Relaxed structures from a DFT study of SiO adsorbed on Si-terminated tetragonal WSi2(112)

They can include metastable forms and reference structures, such as a clean host or a free molecule. Learned potentials proposed many of the starting structures, and made any amorphous part.

A slab (OSi61W24), relaxed in rev-vdW-DF2 with the first 48 atoms held:
86
Lattice="12.8777 0 0 -3.2607 9.6582 0 0 0 22.5" pbc="T T F"
Si 3.079 3.092 6
Si 9.518 3.092 6
Si -0.154 6.311 6
Si 6.285 6.311 6
Si 3.051 9.531 6
Si 9.49 9.531 6
Si 5.51 2.3 6.67
Si 11.949 2.3 6.67
Si 2.276 5.519 6.67
Si 8.715 5.519 6.67
Si -0.957 8.739 6.67
Si 5.482 8.739 6.67
W 1.479 1.485 7.322
W 7.918 1.485 7.322
W 4.685 4.705 7.322
W 11.124 4.705 7.322
W 1.451 7.924 7.322
W 7.89 7.924 7.322
Si 3.887 0.671 7.973
Si 10.326 0.671 7.973
Si 0.654 3.89 7.973
Si 7.093 3.89 7.973
Si 3.86 7.109 7.973
Si 10.299 7.109 7.973
Si 3.085 3.098 8.643
Si 9.524 3.098 8.643
Si -0.148 6.317 8.643
Si 6.29 6.317 8.643
Si 3.057 9.537 8.643
Si 9.496 9.537 8.643
W 5.493 2.283 9.294
W 11.932 2.283 9.294
W 2.26 5.503 9.294
W 8.699 5.503 9.294
W -0.973 8.722 9.294
W 5.465 8.722 9.294
Si 1.462 1.468 9.946
Si 7.901 1.468 9.946
Si 4.668 4.688 9.946
Si 11.107 4.688 9.946
Si 1.435 7.907 9.946
Si 7.874 7.907 9.946
Si 3.893 0.676 10.616
Si 10.332 0.676 10.616
Si 0.66 3.896 10.616
Si 7.099 3.896 10.616
Si 3.866 7.115 10.616
Si 10.304 7.115 10.616
W 3.082 3.089 11.279
W 9.512 3.093 11.28
W -0.154 6.301 11.285
W 6.283 6.308 11.268
W 3.05 9.532 11.271
W 9.485 9.53 11.263
Si 5.504 2.292 11.877
Si 11.947 2.289 11.861
Si 2.25 5.535 11.901
Si 8.71 5.515 11.884
Si -0.944 8.729 11.879
Si 5.48 8.741 11.873
Si 1.441 1.468 12.749
Si 7.898 1.461 12.748
Si 4.69 4.681 12.703
Si 11.096 4.705 12.75
Si 1.434 7.885 12.836
Si 7.859 7.903 12.754
W 3.92 0.701 13.181
W 10.353 0.7 13.192
W 0.683 3.911 13.172
W 7.117 3.925 13.186
W 3.903 7.135 13.18
W 10.31 7.147 13.163
Si 3.073 3.035 13.875
Si 9.475 3.111 13.895
Si 6.258 6.295 13.886
Si -0.216 6.371 13.908
Si 3.044 9.495 13.882
Si 9.451 9.534 13.874
Si 11.877 2.498 14.335
Si 5.665 2.243 14.386
Si 8.666 5.696 14.402
Si 5.523 8.778 14.367
Si -1.053 8.937 14.391
Si 2.669 5.328 14.489
Si 0.38 5.027 15.868
O 2.052 5.359 16.049

A slab (OSi61W24), relaxed in rev-vdW-DF2 with the first 48 atoms held:
86
Lattice="12.8777 0 0 -3.2607 9.6582 0 0 0 22.5" pbc="T T F"
Si 3.079 3.092 6
Si 9.518 3.092 6
Si -0.154 6.311 6
Si 6.285 6.311 6
Si 3.051 9.531 6
Si 9.49 9.531 6
Si 5.51 2.3 6.67
Si 11.949 2.3 6.67
Si 2.276 5.519 6.67
Si 8.715 5.519 6.67
Si -0.957 8.739 6.67
Si 5.482 8.739 6.67
W 1.479 1.485 7.322
W 7.918 1.485 7.322
W 4.685 4.705 7.322
W 11.124 4.705 7.322
W 1.451 7.924 7.322
W 7.89 7.924 7.322
Si 3.887 0.671 7.973
Si 10.326 0.671 7.973
Si 0.654 3.89 7.973
Si 7.093 3.89 7.973
Si 3.86 7.109 7.973
Si 10.299 7.109 7.973
Si 3.085 3.098 8.643
Si 9.524 3.098 8.643
Si -0.148 6.317 8.643
Si 6.29 6.317 8.643
Si 3.057 9.537 8.643
Si 9.496 9.537 8.643
W 5.493 2.283 9.294
W 11.932 2.283 9.294
W 2.26 5.503 9.294
W 8.699 5.503 9.294
W -0.973 8.722 9.294
W 5.465 8.722 9.294
Si 1.462 1.468 9.946
Si 7.901 1.468 9.946
Si 4.668 4.688 9.946
Si 11.107 4.688 9.946
Si 1.435 7.907 9.946
Si 7.874 7.907 9.946
Si 3.893 0.676 10.616
Si 10.332 0.676 10.616
Si 0.66 3.896 10.616
Si 7.099 3.896 10.616
Si 3.866 7.115 10.616
Si 10.304 7.115 10.616
W 3.073 3.089 11.279
W 9.509 3.095 11.264
W -0.156 6.309 11.273
W 6.289 6.307 11.273
W 3.052 9.537 11.301
W 9.489 9.519 11.303
Si 5.505 2.297 11.885
Si 11.937 2.306 11.877
Si 2.27 5.515 11.873
Si 8.71 5.511 11.887
Si -0.97 8.739 11.884
Si 5.497 8.713 11.881
Si 1.46 1.459 12.741
Si 7.895 1.499 12.724
Si 4.652 4.684 12.738
Si 1.425 7.889 12.745
Si 7.876 7.897 12.663
Si 11.1 4.671 12.769
W 10.351 0.698 13.149
W 3.907 0.708 13.196
W 0.684 3.926 13.185
W 7.127 3.935 13.193
W 3.89 7.127 13.172
W 10.336 7.129 13.167
Si 9.535 3.044 13.887
Si 3.044 3.089 13.891
Si -0.159 6.286 13.889
Si 6.252 6.314 13.9
Si 2.952 9.52 13.909
Si 9.442 9.445 13.996
Si -0.747 2.215 14.366
Si 5.446 2.506 14.394
Si 8.9 5.444 14.409
Si 2.356 5.575 14.377
Si -0.827 8.694 14.387
Si 5.225 9.108 14.424
Si 7.488 8.174 15.358
O 5.959 8.815 15.896

A slab (OSi61W24), relaxed in rev-vdW-DF2 with the first 48 atoms held:
86
Lattice="12.8777 0 0 -3.2607 9.6582 0 0 0 22.5" pbc="T T F"
Si 3.079 3.092 6
Si 9.518 3.092 6
Si -0.154 6.311 6
Si 6.285 6.311 6
Si 3.051 9.531 6
Si 9.49 9.531 6
Si 5.51 2.3 6.67
Si 11.949 2.3 6.67
Si 2.276 5.519 6.67
Si 8.715 5.519 6.67
Si -0.957 8.739 6.67
Si 5.482 8.739 6.67
W 1.479 1.485 7.322
W 7.918 1.485 7.322
W 4.685 4.705 7.322
W 11.124 4.705 7.322
W 1.451 7.924 7.322
W 7.89 7.924 7.322
Si 3.887 0.671 7.973
Si 10.326 0.671 7.973
Si 0.654 3.89 7.973
Si 7.093 3.89 7.973
Si 3.86 7.109 7.973
Si 10.299 7.109 7.973
Si 3.085 3.098 8.643
Si 9.524 3.098 8.643
Si -0.148 6.317 8.643
Si 6.29 6.317 8.643
Si 3.057 9.537 8.643
Si 9.496 9.537 8.643
W 5.493 2.283 9.294
W 11.932 2.283 9.294
W 2.26 5.503 9.294
W 8.699 5.503 9.294
W -0.973 8.722 9.294
W 5.465 8.722 9.294
Si 1.462 1.468 9.946
Si 7.901 1.468 9.946
Si 4.668 4.688 9.946
Si 11.107 4.688 9.946
Si 1.435 7.907 9.946
Si 7.874 7.907 9.946
Si 3.893 0.676 10.616
Si 10.332 0.676 10.616
Si 0.66 3.896 10.616
Si 7.099 3.896 10.616
Si 3.866 7.115 10.616
Si 10.304 7.115 10.616
W 3.088 3.081 11.267
W 9.517 3.096 11.273
W -0.162 6.308 11.306
W 6.278 6.309 11.27
W 3.043 9.529 11.275
W 9.494 9.537 11.298
Si 5.509 2.295 11.882
Si 11.923 2.315 11.879
Si 2.283 5.509 11.878
Si 8.707 5.511 11.883
Si -0.961 8.73 11.884
Si 5.476 8.735 11.875
Si 1.486 1.464 12.726
Si 11.096 4.687 12.665
Si 1.439 7.898 12.736
Si 7.844 7.899 12.75
Si 7.883 1.46 12.757
Si 4.669 4.68 12.767
W 0.688 3.916 13.149
W 3.914 0.697 13.191
W 10.347 0.701 13.171
W 7.144 3.915 13.186
W 3.889 7.139 13.185
W 10.323 7.142 13.173
Si 3.059 3.09 13.885
Si 9.52 3.055 13.898
Si 6.249 6.322 13.888
Si 9.471 9.435 13.907
Si 3.026 9.529 13.89
Si -0.208 6.236 13.989
Si -0.562 2.05 14.424
Si 5.518 2.416 14.398
Si 2.292 5.596 14.374
Si 8.648 5.68 14.403
Si -0.805 8.681 14.384
Si 5.454 8.899 14.377
Si 11.363 4.3 15.38
O -0.858 2.774 15.901

A slab (OSi61W24), relaxed in rev-vdW-DF2 with the first 48 atoms held:
86
Lattice="12.8777 0 0 -3.2607 9.6582 0 0 0 22.5" pbc="T T F"
Si 3.079 3.092 6
Si 9.518 3.092 6
Si -0.154 6.311 6
Si 6.285 6.311 6
Si 3.051 9.531 6
Si 9.49 9.531 6
Si 5.51 2.3 6.67
Si 11.949 2.3 6.67
Si 2.276 5.519 6.67
Si 8.715 5.519 6.67
Si -0.957 8.739 6.67
Si 5.482 8.739 6.67
W 1.479 1.485 7.322
W 7.918 1.485 7.322
W 4.685 4.705 7.322
W 11.124 4.705 7.322
W 1.451 7.924 7.322
W 7.89 7.924 7.322
Si 3.887 0.671 7.973
Si 10.326 0.671 7.973
Si 0.654 3.89 7.973
Si 7.093 3.89 7.973
Si 3.86 7.109 7.973
Si 10.299 7.109 7.973
Si 3.085 3.098 8.643
Si 9.524 3.098 8.643
Si -0.148 6.317 8.643
Si 6.29 6.317 8.643
Si 3.057 9.537 8.643
Si 9.496 9.537 8.643
W 5.493 2.283 9.294
W 11.932 2.283 9.294
W 2.26 5.503 9.294
W 8.699 5.503 9.294
W -0.973 8.722 9.294
W 5.465 8.722 9.294
Si 1.462 1.468 9.946
Si 7.901 1.468 9.946
Si 4.668 4.688 9.946
Si 11.107 4.688 9.946
Si 1.435 7.907 9.946
Si 7.874 7.907 9.946
Si 3.893 0.676 10.616
Si 10.332 0.676 10.616
Si 0.66 3.896 10.616
Si 7.099 3.896 10.616
Si 3.866 7.115 10.616
Si 10.304 7.115 10.616
W 3.074 3.083 11.279
W 9.513 3.082 11.31
W -0.158 6.306 11.273
W 6.279 6.316 11.26
W 3.046 9.525 11.261
W 9.493 9.527 11.272
Si 5.507 2.303 11.864
Si 11.938 2.3 11.883
Si 2.272 5.518 11.874
Si 8.708 5.524 11.916
Si -0.96 8.744 11.873
Si 5.477 8.742 11.873
Si 7.902 1.444 12.723
Si 11.119 4.678 12.74
Si 1.474 1.444 12.761
Si 4.684 4.656 12.76
Si 1.442 7.882 12.758
Si 7.882 7.88 12.75
W 3.932 0.711 13.199
W 10.367 0.691 13.183
W 0.687 3.923 13.184
W 7.123 3.921 13.155
W 3.895 7.14 13.174
W 10.342 7.154 13.177
Si 3.097 3.03 13.906
Si -0.149 6.248 13.895
Si 6.285 6.23 13.888
Si 3.068 9.464 13.852
Si 9.491 9.46 13.895
Si 9.498 2.985 14.035
Si -0.713 8.63 14.346
Si -0.656 2.168 14.365
Si 2.555 5.385 14.361
Si 5.775 8.579 14.362
Si 5.841 2.143 14.458
Si 9.041 5.389 14.475
Si 7.703 3.426 15.715
O 6.372 2.338 16.038

A slab (OSi61W24), relaxed in rev-vdW-DF2 with the first 48 atoms held:
86
Lattice="12.8777 0 0 -3.2607 9.6582 0 0 0 22.5" pbc="T T F"
Si 3.079 3.092 6
Si 9.518 3.092 6
Si -0.154 6.311 6
Si 6.285 6.311 6
Si 3.051 9.531 6
Si 9.49 9.531 6
Si 5.51 2.3 6.67
Si 11.949 2.3 6.67
Si 2.276 5.519 6.67
Si 8.715 5.519 6.67
Si -0.957 8.739 6.67
Si 5.482 8.739 6.67
W 1.479 1.485 7.322
W 7.918 1.485 7.322
W 4.685 4.705 7.322
W 11.124 4.705 7.322
W 1.451 7.924 7.322
W 7.89 7.924 7.322
Si 3.887 0.671 7.973
Si 10.326 0.671 7.973
Si 0.654 3.89 7.973
Si 7.093 3.89 7.973
Si 3.86 7.109 7.973
Si 10.299 7.109 7.973
Si 3.085 3.098 8.643
Si 9.524 3.098 8.643
Si -0.148 6.317 8.643
Si 6.29 6.317 8.643
Si 3.057 9.537 8.643
Si 9.496 9.537 8.643
W 5.493 2.283 9.294
W 11.932 2.283 9.294
W 2.26 5.503 9.294
W 8.699 5.503 9.294
W -0.973 8.722 9.294
W 5.465 8.722 9.294
Si 1.462 1.468 9.946
Si 7.901 1.468 9.946
Si 4.668 4.688 9.946
Si 11.107 4.688 9.946
Si 1.435 7.907 9.946
Si 7.874 7.907 9.946
Si 3.893 0.676 10.616
Si 10.332 0.676 10.616
Si 0.66 3.896 10.616
Si 7.099 3.896 10.616
Si 3.866 7.115 10.616
Si 10.304 7.115 10.616
W 3.07 3.09 11.27
W 9.509 3.089 11.281
W -0.141 6.311 11.291
W 6.279 6.307 11.278
W 3.057 9.525 11.292
W 9.487 9.54 11.304
Si 5.479 2.296 11.872
Si 11.94 2.296 11.887
Si 2.27 5.513 11.889
Si 8.71 5.51 11.88
Si -0.947 8.71 11.905
Si 5.46 8.731 11.889
Si 1.483 7.918 12.62
Si 1.448 1.5 12.689
Si 7.927 1.463 12.671
Si 11.081 4.683 12.729
Si 7.852 7.882 12.726
Si 4.675 4.653 12.763
W 3.903 0.68 13.15
W 10.336 0.707 13.192
W 0.693 3.929 13.193
W 7.122 3.924 13.191
W 3.906 7.126 13.165
W 10.33 7.129 13.185
Si 3.103 2.997 13.898
Si 9.475 3.095 13.9
Si -0.226 6.256 13.934
Si 6.271 6.307 13.897
Si 9.327 9.493 13.915
Si 5.867 2.044 14.296
Si 2.98 9.33 14.302
Si 11.849 2.546 14.391
Si 2.606 5.328 14.374
Si 8.717 5.647 14.384
Si 5.524 8.772 14.385
Si -1.297 9.172 14.438
Si 0.735 8.275 15.063
O 2.197 8.722 15.736
